Relaxed structures: F-43m BeSe(110) on Ia-3 Sc2O3(110)

4 cells of BeSe(110) on 1 of Sc2O3(110), with [1-11] along [1-1-1]; the film is strained by −4.6% and −4.6% in the plane and +2.7% along its normal. The learned potential PET-MAD placed the film on the substrate, for up to three pairs of terminations. DFT then relaxed up to 6 Å on each side of the interface, with the rest of the substrate held and the rest of the film rigid, and the same atoms of each slab alone.

The interface (40 Be, 72 O, 48 Sc and 40 Se atoms), relaxed in r2SCAN+rVV10:
200
Lattice="8.5228 0 0 -2.8409 8.0354 0 0 0 51.2" pbc="T T F"
O 5.066 3.939 6.51
O 7.678 1.97 6.591
O 3.161 1.71 6.743
O 2.603 6.439 6.725
Sc 1.154 2.233 6.764
Sc 7.046 3.997 6.933
Sc 1.405 8.003 6.946
O 0.702 4.106 7.072
Sc 4.493 5.791 7.099
O -1.932 6.009 7.093
Sc 4.391 2.844 8.103
O 0.416 7.025 8.338
O 5.226 0.878 8.397
O 0.933 1.186 8.419
Sc 1.641 5.304 8.413
Sc 7.297 1.265 8.496
O 3.645 4.728 8.642
O 6.461 3.25 8.7
Sc -1.66 7.117 8.746
O 4.749 7.262 8.656
O 0.826 4.019 9.903
Sc 4.036 0.143 10.04
O 3.503 2.229 9.977
O 6.346 5.679 10.187
Sc 1.421 2.01 10.277
Sc 4.25 6.023 10.261
O 2.167 6.352 10.302
O 7.85 1.783 10.502
Sc -1.213 3.865 10.501
O -0.802 8.019 10.572
Sc 1.623 4.879 11.724
O 4.864 0.724 11.814
O 4.864 7.308 11.809
O 3.78 4.787 11.882
Sc 4.059 2.727 11.972
Sc -1.623 6.744 11.972
O 1.902 2.818 12.131
O 6.095 3.15 12.062
O -0.413 5.013 12.136
Sc 6.9 1.148 12.221
O -0.671 7.935 13.39
O 1.902 5.987 13.464
Sc 4.059 6.17 13.464
O -0.413 2.155 13.638
Sc 4.261 0 13.712
Sc -1.421 4.018 13.712
O 6.095 5.88 13.786
O 6.353 0.101 14.034
Sc 1.623 1.865 13.96
O 3.78 2.048 13.96
Sc -1.218 6.888 15.203
O 6.095 3.023 15.288
O 3.78 5.217 15.293
O -0.413 4.885 15.362
Sc 7.305 1.291 15.452
O 1.902 3.248 15.542
Sc 1.623 5.309 15.452
O 0.818 0.727 15.615
O 0.818 7.311 15.61
Sc 4.059 3.157 15.7
Sc 6.9 4.161 16.943
O -2.17 6.255 16.943
O 3.659 8.032 16.869
O 3.512 1.679 17.118
Sc 1.421 2.009 17.192
Sc 4.261 6.027 17.192
O -0.671 2.338 17.265
O 2.17 5.798 17.44
Sc 1.623 7.892 17.44
O 4.864 4.021 17.514
Sc 7.305 0.861 18.683
O 0.939 0.77 18.841
O 2.023 3.291 18.767
O -0.818 4.742 18.773
Sc 4.059 2.727 18.931
Sc -1.623 6.744 18.931
O 0.413 7.168 19.021
O 5.269 0.995 19.095
O 4.743 6.836 19.09
Sc 1.218 5.165 19.18
O 5.01 3.917 20.349
O 7.584 1.969 20.422
Sc 1.218 2.152 20.423
O 2.428 6.173 20.597
Sc 4.261 0 20.671
O 3.254 1.862 20.745
Sc -1.421 4.018 20.671
Sc 4.464 5.883 20.919
O -1.902 6.066 20.919
O 0.671 4.119 20.993
O 0.952 1.191 22.242
Sc 4.456 2.861 22.184
O 0.394 7.055 22.258
O 5.258 0.865 22.35
Sc 7.301 1.271 22.366
Sc 1.612 5.312 22.398
O 6.53 3.287 22.521
O 3.631 4.754 22.526
O 4.734 7.264 22.468
Sc -1.653 7.183 22.631
Sc 3.988 0.137 23.921
O 3.43 2.151 23.86
O 0.792 4.005 23.859
O 6.304 5.719 24.073
Sc 4.184 6.002 24.139
Sc 1.401 1.984 24.175
O 2.126 6.426 24.213
O 7.912 1.591 24.35
Sc -1.275 3.873 24.342
O -0.869 7.983 24.509
O 5.93 2.835 25.284
O 3.553 4.597 25.282
Sc 1.604 4.848 25.602
Sc 4.041 2.798 25.84
Sc -1.694 6.703 25.826
Sc 6.735 1.075 25.882
O 4.691 0.712 26.017
O 1.888 2.807 26.14
O 4.802 7.132 26.083
O -0.58 5 26.187
Be 4.297 0.16 27.441
Be 4.383 6.404 27.49
Be 1.518 2.256 27.556
Be -1.132 4.386 27.576
Se 2.158 0.178 27.772
Se -0.621 2.276 27.845
Se 5.176 4.371 27.796
Se 2.232 6.226 27.777
Se 5.042 1.256 29.475
Se 2.263 3.255 29.521
Se 5.061 7.295 29.55
Be 4.441 3.348 29.613
Se -0.569 5.284 29.59
Be 7.196 1.288 29.673
Be 1.581 5.305 29.657
Be -1.302 7.315 29.669
Be 4.407 0.32 31.414
Be 1.575 2.32 31.428
Be 4.41 6.334 31.439
Se 2.249 0.272 31.477
Se -0.592 2.277 31.476
Be -1.273 4.322 31.451
Se 5.092 4.284 31.477
Se 2.257 6.303 31.476
Se 5.088 1.269 33.321
Be 7.247 1.307 33.322
Se 2.247 3.278 33.321
Be 4.406 3.316 33.322
Se -0.594 5.286 33.321
Be 1.565 5.325 33.322
Be -1.276 7.333 33.322
Se 5.088 7.295 33.321
Se 2.247 0.264 35.193
Be 4.406 0.302 35.193
Se -0.594 2.273 35.193
Be 1.565 2.311 35.193
Be -1.276 4.32 35.193
Se 5.088 4.282 35.193
Se 2.247 6.291 35.193
Be 4.406 6.329 35.193
Se 5.088 1.269 37.065
Be 7.247 1.307 37.065
Se 2.247 3.278 37.065
Be 4.406 3.316 37.065
Se -0.594 5.286 37.065
Be 1.565 5.325 37.065
Be -1.276 7.333 37.065
Se 5.088 7.295 37.065
Se 2.247 0.264 38.937
Be 4.406 0.302 38.937
Se -0.594 2.273 38.937
Be 1.565 2.311 38.937
Be -1.276 4.32 38.937
Se 5.088 4.282 38.937
Se 2.247 6.291 38.937
Be 4.406 6.329 38.937
Se 5.081 1.259 40.815
Be 7.241 1.3 40.776
Se 2.24 3.268 40.815
Be 4.4 3.308 40.776
Se -0.601 5.277 40.815
Be 1.559 5.317 40.776
Be -1.282 7.326 40.776
Se 5.081 7.285 40.815
Se 2.247 0.263 42.637
Se -0.594 2.271 42.637
Se 5.088 4.28 42.637
Se 2.247 6.289 42.637
Be 4.415 0.314 42.741
Be 1.574 2.322 42.741
Be -1.267 4.331 42.741
Be 4.415 6.34 42.741
Be 7.032 1.002 44.114
Be 4.191 3.011 44.114
Be 1.35 5.02 44.114
Be -1.491 7.028 44.114
Se 5.021 1.172 44.705
Se 2.18 3.181 44.705
Se -0.66 5.19 44.705
Se 5.021 7.199 44.705

The strained slab of F-43m BeSe(110) alone (40 Be and 40 Se atoms), relaxed in r2SCAN+rVV10:
80
Lattice="8.5228 0 0 -2.8409 8.0354 0 0 0 30.24" pbc="T T F"
Se 2.202 0.191 6.532
Se -0.639 2.2 6.532
Se 5.043 4.209 6.532
Se 2.202 6.217 6.532
Be 4.219 0.031 7.114
Be 1.378 2.04 7.114
Be 7.06 4.048 7.114
Be 4.219 6.057 7.114
Be 7.274 1.337 8.497
Be 4.432 3.346 8.497
Be 1.592 5.355 8.497
Be -1.249 7.364 8.497
Se 5.107 1.286 8.604
Se 2.266 3.295 8.604
Se -0.575 5.304 8.604
Se 5.107 7.313 8.604
Se 2.258 0.271 10.428
Se -0.583 2.28 10.428
Se 5.099 4.289 10.428
Se 2.258 6.298 10.428
Be 4.421 0.316 10.469
Be 1.58 2.325 10.469
Be -1.261 4.333 10.469
Be 4.421 6.342 10.469
Se 5.107 1.287 12.313
Be 7.266 1.326 12.313
Se 2.266 3.296 12.313
Be 4.425 3.334 12.313
Se -0.575 5.305 12.313
Be 1.584 5.343 12.313
Se 5.107 7.314 12.313
Be -1.257 7.352 12.313
Se 2.266 0.283 14.184
Be 4.425 0.321 14.184
Se -0.575 2.292 14.184
Be 1.584 2.33 14.184
Be -1.257 4.339 14.184
Se 5.107 4.301 14.184
Se 2.266 6.31 14.184
Be 4.425 6.348 14.184
Se 5.107 1.287 16.056
Be 7.266 1.326 16.056
Se 2.266 3.296 16.056
Be 4.425 3.334 16.056
Se -0.575 5.305 16.056
Be 1.584 5.343 16.056
Se 5.107 7.314 16.056
Be -1.257 7.352 16.056
Se 2.266 0.283 17.928
Be 4.425 0.321 17.928
Se -0.575 2.292 17.928
Be 1.584 2.33 17.928
Be -1.257 4.339 17.928
Se 5.107 4.301 17.928
Se 2.266 6.31 17.928
Be 4.425 6.348 17.928
Se 5.1 1.278 19.806
Be 7.261 1.318 19.767
Se 2.259 3.286 19.806
Be 4.42 3.327 19.767
Se -0.582 5.295 19.806
Be 1.579 5.336 19.767
Be -1.262 7.345 19.767
Se 5.1 7.304 19.806
Se 2.267 0.281 21.628
Se -0.574 2.29 21.628
Se 5.108 4.299 21.628
Se 2.267 6.308 21.628
Be 4.434 0.332 21.732
Be 1.593 2.341 21.732
Be -1.248 4.35 21.732
Be 4.434 6.359 21.732
Be 7.051 1.02 23.105
Be 4.211 3.029 23.105
Be 1.37 5.038 23.105
Be -1.471 7.047 23.105
Se 5.041 1.191 23.696
Se 2.2 3.2 23.696
Se -0.641 5.209 23.696
Se 5.041 7.218 23.696

The interface (40 Be, 72 O, 48 Sc and 40 Se atoms), relaxed in r2SCAN+rVV10:
200
Lattice="8.5228 0 0 -2.8409 8.0354 0 0 0 51.84" pbc="T T F"
O 0.885 1.275 6.819
O 0.315 6.831 6.814
O 5.252 0.991 6.904
Sc 4.626 2.942 6.936
O 3.568 4.7 6.977
Sc 7.327 1.28 7.12
O 6.525 3.292 7.132
Sc 1.642 5.369 7.097
O 4.826 7.355 7.176
Sc -1.615 7.319 7.264
Sc 4.08 0.155 8.318
O 0.819 4.048 8.3
O 3.53 2.274 8.458
Sc 1.431 2.044 8.623
O 6.374 5.714 8.608
Sc 4.32 6.022 8.558
O 2.201 6.366 8.725
Sc -1.215 3.912 8.919
O 2.016 0.049 8.978
O -0.637 1.825 8.988
O 4.854 0.717 10.22
Sc 1.647 4.875 10.19
O 4.861 7.302 10.237
O 3.778 4.79 10.307
Sc 4.061 2.735 10.433
Sc -1.639 6.75 10.408
O 6.09 3.157 10.491
O 1.902 2.85 10.566
O -0.4 5.02 10.566
Sc 6.887 1.134 10.658
O -0.671 7.935 11.802
O 1.902 5.987 11.876
Sc 4.059 6.17 11.876
Sc 4.261 0 12.124
O -0.413 2.155 12.05
Sc -1.421 4.018 12.124
O 6.095 5.88 12.198
O 6.353 0.101 12.446
Sc 1.623 1.865 12.373
O 3.78 2.048 12.373
Sc -1.218 6.888 13.616
O 6.095 3.023 13.7
O 3.78 5.217 13.706
O -0.413 4.885 13.774
Sc 7.305 1.291 13.864
Sc 1.623 5.309 13.864
O 0.818 0.727 14.028
O 1.902 3.248 13.954
O 0.818 7.311 14.022
Sc 4.059 3.157 14.112
O 3.659 8.032 15.282
Sc 6.9 4.161 15.355
O -2.17 6.255 15.355
O 3.512 1.679 15.53
Sc 1.421 2.009 15.604
Sc 4.261 6.027 15.604
O -0.671 2.338 15.677
O 4.864 4.021 15.926
O 2.17 5.798 15.852
Sc 1.623 7.892 15.852
Sc 7.305 0.861 17.095
O 2.023 3.291 17.18
O -0.818 4.742 17.185
O 0.939 0.77 17.253
Sc 4.059 2.727 17.343
Sc -1.623 6.744 17.343
O 0.413 7.168 17.433
O 5.269 0.995 17.507
O 4.743 6.836 17.502
Sc 1.218 5.165 17.592
O 7.584 1.969 18.835
Sc 1.218 2.152 18.835
O 5.01 3.917 18.761
O 2.428 6.173 19.009
Sc 4.261 0 19.083
Sc -1.421 4.018 19.083
O 3.254 1.862 19.157
Sc 4.464 5.883 19.331
O -1.902 6.066 19.331
O 0.671 4.119 19.405
Sc 4.464 2.87 20.575
O 5.269 0.867 20.733
O 0.939 1.2 20.664
O 0.413 7.04 20.659
Sc 7.305 1.291 20.823
Sc 1.623 5.309 20.823
O 4.743 7.266 20.913
O 6.5 3.294 20.981
O 3.659 4.745 20.986
Sc -1.623 7.174 21.071
O 0.794 4.009 22.223
Sc 4.063 0.143 22.313
O 3.518 2.231 22.312
Sc 1.419 1.997 22.548
O 6.351 5.697 22.491
Sc 4.271 6.024 22.557
O 2.191 6.364 22.583
O 7.829 1.766 22.809
Sc -1.214 3.872 22.794
O -0.834 8.023 22.839
Sc 1.658 4.889 24.011
O 4.879 0.777 24.156
O 3.827 4.769 24.175
O 4.873 7.287 24.226
Sc 4.045 2.721 24.312
Sc -1.617 6.754 24.323
O 1.971 2.834 24.411
O 6.081 3.18 24.428
O -0.424 5.038 24.466
Sc 6.934 1.16 24.608
O 2.188 0.012 25.469
O 2.001 6.16 25.456
O -0.319 2.297 25.706
Sc 4.002 6.172 25.785
Sc -1.395 3.985 25.924
Sc 1.373 7.953 25.952
Sc 1.592 1.743 26.113
O 3.661 1.976 26.434
O 6.073 5.795 26.38
O 6.292 0.058 26.472
Be 4.017 2.563 27.833
Be -1.956 6.433 27.758
Be 6.753 0.604 27.86
Se 3.23 4.608 27.981
Se 6.154 2.689 28.109
Se 0.272 6.527 28.052
Se 0.384 0.508 28.16
Be 1.247 4.782 28.606
Se 3.239 1.576 29.842
Se 3.177 7.595 29.848
Be 3.886 5.549 29.948
Se 6.029 5.584 29.886
Be 1.009 7.54 29.945
Be 1.088 1.444 29.988
Se 0.361 3.509 30.037
Be 6.701 3.557 30.009
Se 0.346 0.526 31.829
Be 6.699 0.48 31.764
Be 3.873 2.497 31.774
Se 6.029 2.536 31.823
Se 3.206 4.56 31.8
Be -1.82 6.517 31.783
Se 0.345 6.574 31.809
Be 1.056 4.537 31.862
Be 1.036 1.503 33.673
Se 3.193 1.542 33.672
Be 6.718 3.511 33.673
Se 0.352 3.551 33.672
Be 3.877 5.52 33.673
Se 6.034 5.559 33.672
Be 1.036 7.529 33.673
Se 3.193 7.568 33.672
Se 0.352 0.537 35.544
Be 6.718 0.498 35.544
Be 3.877 2.507 35.544
Se 6.034 2.546 35.544
Be 1.036 4.516 35.544
Se 3.193 4.555 35.544
Be -1.805 6.525 35.544
Se 0.352 6.564 35.544
Be 1.036 1.503 37.416
Se 3.193 1.542 37.416
Be 6.718 3.511 37.416
Se 0.352 3.551 37.416
Be 3.877 5.52 37.416
Se 6.034 5.559 37.416
Be 1.036 7.529 37.416
Se 3.193 7.568 37.416
Se 0.352 0.537 39.288
Be 6.718 0.498 39.288
Be 3.877 2.507 39.288
Se 6.034 2.546 39.288
Be 1.036 4.516 39.288
Se 3.193 4.555 39.288
Be -1.805 6.525 39.288
Se 0.352 6.564 39.288
Be 1.041 1.51 41.127
Be 6.723 3.519 41.127
Be 3.882 5.528 41.127
Be 1.041 7.537 41.127
Se 3.2 1.552 41.166
Se 0.359 3.561 41.166
Se 6.041 5.569 41.166
Se 3.2 7.578 41.166
Se 0.354 0.538 42.988
Se 6.036 2.547 42.988
Se 3.195 4.556 42.988
Se 0.354 6.564 42.988
Be 6.71 0.486 43.092
Be 3.869 2.495 43.092
Be 1.028 4.504 43.092
Be -1.812 6.512 43.092
Be 1.252 1.807 44.465
Be 6.934 3.816 44.465
Be 4.093 5.824 44.465
Be 1.252 7.833 44.465
Se 3.262 1.637 45.056
Se 0.421 3.646 45.056
Se 6.103 5.654 45.056
Se 3.262 7.663 45.056
